Relaxed structures from a DFT study of the etch step (*Si)2(*SiH)SiH + HCl(g) → (*Si)(*SiH)SiHCl + *SiH (HCl breaking the Si-Si back bond) on Si(100)-(2×1), with one H on each dimer atom

They can include metastable forms and reference structures, such as a clean host or a free molecule. Learned potentials proposed many of the starting structures, and made any amorphous part.

A slab (ClH25Si56), relaxed in r2SCAN+rVV10 with the first 32 atoms held:
82
Lattice="10.8715 0 0 0 10.8715 0 0 0 25" pbc="T T F"
H 0.806 0.806 6.005
H 6.239 0.804 6
H 1.912 1.912 6.005
H 7.35 1.914 6
H 3.524 3.524 6.005
H 8.957 3.522 6
H 4.63 4.63 6.005
H 10.068 4.632 6
H 0.804 6.239 6
H 6.242 6.242 6.005
H 7.348 7.348 6.005
H 1.914 7.35 6
H 3.522 8.957 6
H 8.959 8.959 6.005
H 4.632 10.068 6
H 10.066 10.066 6.005
Si 0 0 6.928
Si 5.436 0 6.928
Si 2.718 2.718 6.928
Si 8.154 2.718 6.928
Si 0 5.436 6.928
Si 5.436 5.436 6.928
Si 2.718 8.154 6.928
Si 8.154 8.154 6.928
Si 4.077 1.359 8.287
Si 9.513 1.359 8.287
Si 1.359 4.077 8.287
Si 6.795 4.077 8.287
Si 4.077 6.795 8.287
Si 9.513 6.795 8.287
Si 1.359 9.513 8.287
Si 6.795 9.513 8.287
Si 8.132 0.022 9.643
Si 5.459 2.696 9.643
Si 10.849 2.74 9.643
Si 8.176 5.413 9.643
Si 2.695 5.461 9.643
Si 0.024 8.131 9.643
Si 5.411 8.176 9.643
Si 2.741 10.847 9.643
Si 1.358 1.355 10.918
Si 4.077 4.079 10.916
Si 6.792 6.794 10.917
Si 9.516 9.514 10.918
Si 6.794 1.358 11.081
Si 9.514 4.078 11.082
Si 1.362 6.799 11.086
Si 4.073 9.508 11.086
Si 2.717 2.718 12.226
Si 5.434 5.437 12.238
Si 8.155 8.153 12.228
Si 0.005 10.866 12.241
Si 5.43 0 12.479
Si 8.155 2.716 12.479
Si 0.003 5.439 12.482
Si 2.715 8.156 12.498
Si 9.589 1.284 13.722
Si 3.996 1.435 13.717
Si 1.437 4.001 13.717
Si 6.719 4.147 13.72
Si 4.145 6.711 13.739
Si 9.44 6.875 13.72
Si 6.874 9.443 13.715
Si 1.284 9.591 13.75
Si 0.503 2.22 14.938
Si 4.934 3.213 14.938
Si 3.228 4.908 14.949
Si 7.66 5.93 14.936
Si 5.965 7.634 14.917
Si 8.656 10.37 14.941
Si 2.208 0.525 14.95
Si 10.353 8.663 14.954
H 2.593 0.188 16.349
H 0.125 2.604 16.331
H 5.312 2.832 16.331
H 2.849 5.253 16.348
H 8.027 5.567 16.337
H 5.631 8.014 16.334
H 8.27 10.747 16.333
H 10.69 8.28 16.354
H 3.945 8.046 16.944
Cl 2.696 8.149 17.247

A slab (ClH25Si56), relaxed in r2SCAN+rVV10 with the first 32 atoms held:
82
Lattice="10.8715 0 0 0 10.8715 0 0 0 25" pbc="T T F"
H 0.806 0.806 6.005
H 6.239 0.804 6
H 1.912 1.912 6.005
H 7.35 1.914 6
H 3.524 3.524 6.005
H 8.957 3.522 6
H 4.63 4.63 6.005
H 10.068 4.632 6
H 0.804 6.239 6
H 6.242 6.242 6.005
H 7.348 7.348 6.005
H 1.914 7.35 6
H 3.522 8.957 6
H 8.959 8.959 6.005
H 4.632 10.068 6
H 10.066 10.066 6.005
Si 0 0 6.928
Si 5.436 0 6.928
Si 2.718 2.718 6.928
Si 8.154 2.718 6.928
Si 0 5.436 6.928
Si 5.436 5.436 6.928
Si 2.718 8.154 6.928
Si 8.154 8.154 6.928
Si 4.077 1.359 8.287
Si 9.513 1.359 8.287
Si 1.359 4.077 8.287
Si 6.795 4.077 8.287
Si 4.077 6.795 8.287
Si 9.513 6.795 8.287
Si 1.359 9.513 8.287
Si 6.795 9.513 8.287
Si 8.131 0.025 9.642
Si 5.458 2.703 9.643
Si 10.855 2.736 9.637
Si 8.147 5.426 9.632
Si 2.698 5.462 9.644
Si 0.036 8.129 9.641
Si 5.41 8.174 9.655
Si 2.748 10.831 9.654
Si 1.372 1.354 10.915
Si 4.089 4.096 10.926
Si 6.777 6.791 10.946
Si 9.526 9.518 10.901
Si 9.477 4.071 11.025
Si 6.788 1.364 11.079
Si 1.368 6.794 11.092
Si 4.075 9.485 11.123
Si 2.729 2.734 12.22
Si 8.161 8.173 12.214
Si 0.019 10.864 12.229
Si 5.432 5.424 12.297
Si 10.8 5.441 12.401
Si 5.426 0.021 12.488
Si 8.173 2.713 12.463
Si 2.724 8.108 12.563
Si 1.307 3.972 13.598
Si 9.611 1.284 13.707
Si 3.994 1.469 13.738
Si 6.778 4.146 13.736
Si 9.45 6.893 13.699
Si 6.919 9.496 13.695
Si 1.296 9.599 13.747
Si 4.223 6.721 13.856
H 2.195 4.894 14.349
Si 0.494 2.23 14.942
Si 7.691 5.971 14.939
Si 6.044 7.732 14.932
Si 10.372 8.671 14.945
Si 8.687 10.39 14.938
Si 2.206 0.537 14.96
Si 5.103 3.104 15.024
Si 4.065 5.146 15.67
H 5.661 2.516 16.279
H 0.087 2.639 16.316
H 8.081 5.603 16.333
H 5.689 8.12 16.328
H 10.735 8.278 16.338
H 8.288 10.773 16.324
H 2.582 0.169 16.356
H 5.12 5.642 16.605
Cl 2.423 5.088 16.945

A slab (ClH25Si56), relaxed in r2SCAN+rVV10 with the first 32 atoms held:
82
Lattice="10.8715 0 0 0 10.8715 0 0 0 25" pbc="T T F"
H 0.806 0.806 6.005
H 6.239 0.804 6
H 1.912 1.912 6.005
H 7.35 1.914 6
H 3.524 3.524 6.005
H 8.957 3.522 6
H 4.63 4.63 6.005
H 10.068 4.632 6
H 0.804 6.239 6
H 6.242 6.242 6.005
H 7.348 7.348 6.005
H 1.914 7.35 6
H 3.522 8.957 6
H 8.959 8.959 6.005
H 4.632 10.068 6
H 10.066 10.066 6.005
Si 0 0 6.928
Si 5.436 0 6.928
Si 2.718 2.718 6.928
Si 8.154 2.718 6.928
Si 0 5.436 6.928
Si 5.436 5.436 6.928
Si 2.718 8.154 6.928
Si 8.154 8.154 6.928
Si 4.077 1.359 8.287
Si 9.513 1.359 8.287
Si 1.359 4.077 8.287
Si 6.795 4.077 8.287
Si 4.077 6.795 8.287
Si 9.513 6.795 8.287
Si 1.359 9.513 8.287
Si 6.795 9.513 8.287
Si 8.131 0.022 9.643
Si 5.458 2.695 9.643
Si 10.849 2.743 9.643
Si 8.178 5.413 9.643
Si 2.692 5.459 9.643
Si 0.023 8.129 9.643
Si 5.414 8.176 9.643
Si 2.741 10.849 9.643
Si 1.36 1.361 10.917
Si 4.074 4.077 10.916
Si 6.798 6.796 10.918
Si 9.511 9.509 10.918
Si 6.795 1.36 11.081
Si 9.517 4.081 11.086
Si 1.355 6.792 11.086
Si 4.076 9.511 11.082
Si 2.716 2.72 12.237
Si 5.435 5.436 12.226
Si 8.159 8.148 12.242
Si 0 10.87 12.228
Si 8.154 2.723 12.479
Si 10.869 5.439 12.498
Si 2.715 8.15 12.482
Si 5.438 10.87 12.479
Si 9.582 1.28 13.715
Si 4.007 1.434 13.72
Si 1.442 4.008 13.739
Si 6.719 4.157 13.717
Si 4.153 6.716 13.718
Si 6.869 9.436 13.722
Si 1.279 9.585 13.72
Si 9.435 6.87 13.75
Si 2.224 0.493 14.936
Si 0.519 2.189 14.918
Si 4.94 3.22 14.938
Si 3.245 4.925 14.949
Si 5.933 7.65 14.939
Si 8.655 10.369 14.942
Si 7.629 5.945 14.951
Si 10.361 8.672 14.953
H 2.587 0.126 16.337
H 0.139 2.522 16.335
H 5.322 2.841 16.331
H 2.899 5.303 16.348
H 7.967 5.56 16.349
H 5.55 8.028 16.332
H 8.278 10.756 16.333
H 10.744 8.333 16.353
H 0.109 4.216 16.922
Cl 0.01 5.462 17.243
